Relaxed point defects in HgZn3Se4 (Pmn21)

Each is one defect in a periodic cell, named by the atoms that it adds and removes. Nearby atoms may have rearranged, and its site needn't be the most stable one. Unless it was free, the lattice is the bulk crystal's, which may come from another functional.

One Zn vacancy (Hg6Se24Zn17), relaxed in r2SCAN+rVV10:
47
Lattice="0 7.0309 -6.6899 8.1273 0 -6.6899 -8.1273 -7.0309 -6.6899" pbc="T T T"
Se 0.046 0.958 -17.501
Zn 0.033 -1.361 -16.802
Zn 1.88 2.421 -16.83
Se 0.033 -1.229 -14.397
Se 2.113 2.414 -14.376
Se -3.954 -1.19 -13.98
Hg -0.03 -5.937 -13.454
Zn -1.832 -2.424 -13.442
Zn 1.874 -2.436 -13.404
Zn -4.019 1.188 -13.417
Zn 4.004 1.205 -13.435
Zn 6.098 4.608 -13.428
Hg -0.017 1.318 -13.189
Se -1.219 -2.459 -11.025
Se -6.097 -2.447 -10.993
Se 1.211 -2.401 -11.012
Se 3.963 1.427 -10.988
Se -4.089 1.505 -10.972
Se 6.197 4.603 -10.991
Se 1.969 4.66 -10.953
Se -3.958 -5.631 -10.949
Se -0.053 1.035 -10.65
Zn -6.054 -4.706 -10.062
Zn -1.829 -4.686 -10.122
Zn 6.081 2.349 -10.118
Zn 1.841 2.389 -10.052
Zn -1.938 2.392 -10.05
Hg 4.116 5.935 -9.963
Hg 4.361 -0.85 -9.86
Hg -4.463 -0.769 -9.784
Se -0.002 -1.352 -7.758
Se -2.145 -4.62 -7.676
Se 5.965 2.363 -7.665
Se -5.974 -4.687 -7.628
Se -2.173 2.351 -7.613
Se 2.117 2.355 -7.606
Se 0.016 5.611 -7.64
Se 4.043 -1.166 -7.325
Se -4.129 -1.203 -7.246
Zn -1.932 -2.342 -6.779
Zn 2.094 4.628 -6.775
Zn 1.905 -2.359 -6.728
Hg -0.043 0.994 -6.699
Zn 4.052 1.209 -6.7
Se -1.962 -2.369 -4.301
Se 0.009 1.136 -4.035
Zn 0.012 -1.223 -3.398

One Zn vacancy (Hg6Se24Zn17, charge +1, atomic moments summing to 0.7 μB), relaxed in r2SCAN+rVV10:
47
Lattice="0 7.0309 -6.6899 8.1273 0 -6.6899 -8.1273 -7.0309 -6.6899" pbc="T T T"
Se 0.07 1.122 -17.322
Zn -0.025 -1.204 -16.653
Se 2.142 2.397 -14.485
Se 0.124 -1.378 -14.196
Se -4.013 -1.05 -14.009
Zn -1.997 -2.328 -13.463
Hg 0.106 1.215 -13.453
Zn 2.169 -2.56 -13.406
Zn 3.948 1.3 -13.399
Zn -4.114 1.357 -13.436
Zn 6.106 4.675 -13.421
Hg -0.074 -5.913 -13.199
Se -4.044 -5.66 -10.985
Se 2.397 -3.201 -11.007
Se -6.254 -2.369 -11.022
Se -1.857 -2.425 -10.995
Se -4.365 1.844 -11.024
Se 1.976 4.641 -10.957
Se 6.209 4.624 -10.956
Se 3.987 1.282 -10.948
Se -0.123 1.247 -10.776
Zn -6.132 -4.663 -10.188
Zn -1.957 -4.743 -10.071
Hg 4.02 -1.243 -10.081
Zn 6.044 2.337 -10.068
Zn -2.141 2.545 -10.131
Zn 1.984 2.381 -10.047
Hg 4.098 5.933 -9.983
Hg -4.107 -1.599 -9.851
Zn -0.429 -0.911 -9.852
Se -6.085 -4.736 -7.767
Se -2.207 2.413 -7.661
Se -2.135 -4.615 -7.636
Se 0.099 -1.335 -7.596
Se 2.13 2.41 -7.62
Se 5.985 2.409 -7.621
Se 0.022 5.699 -7.614
Se 4.076 -1.141 -7.42
Se -4.016 -1.13 -7.327
Zn 2.091 4.707 -6.781
Zn 2.14 -2.494 -6.707
Zn -1.952 -2.359 -6.741
Hg -0.068 1.196 -6.72
Zn 4.061 1.22 -6.732
Se -1.824 -2.263 -4.314
Se -0.04 1.157 -4.089
Zn 0.09 -1.153 -3.349
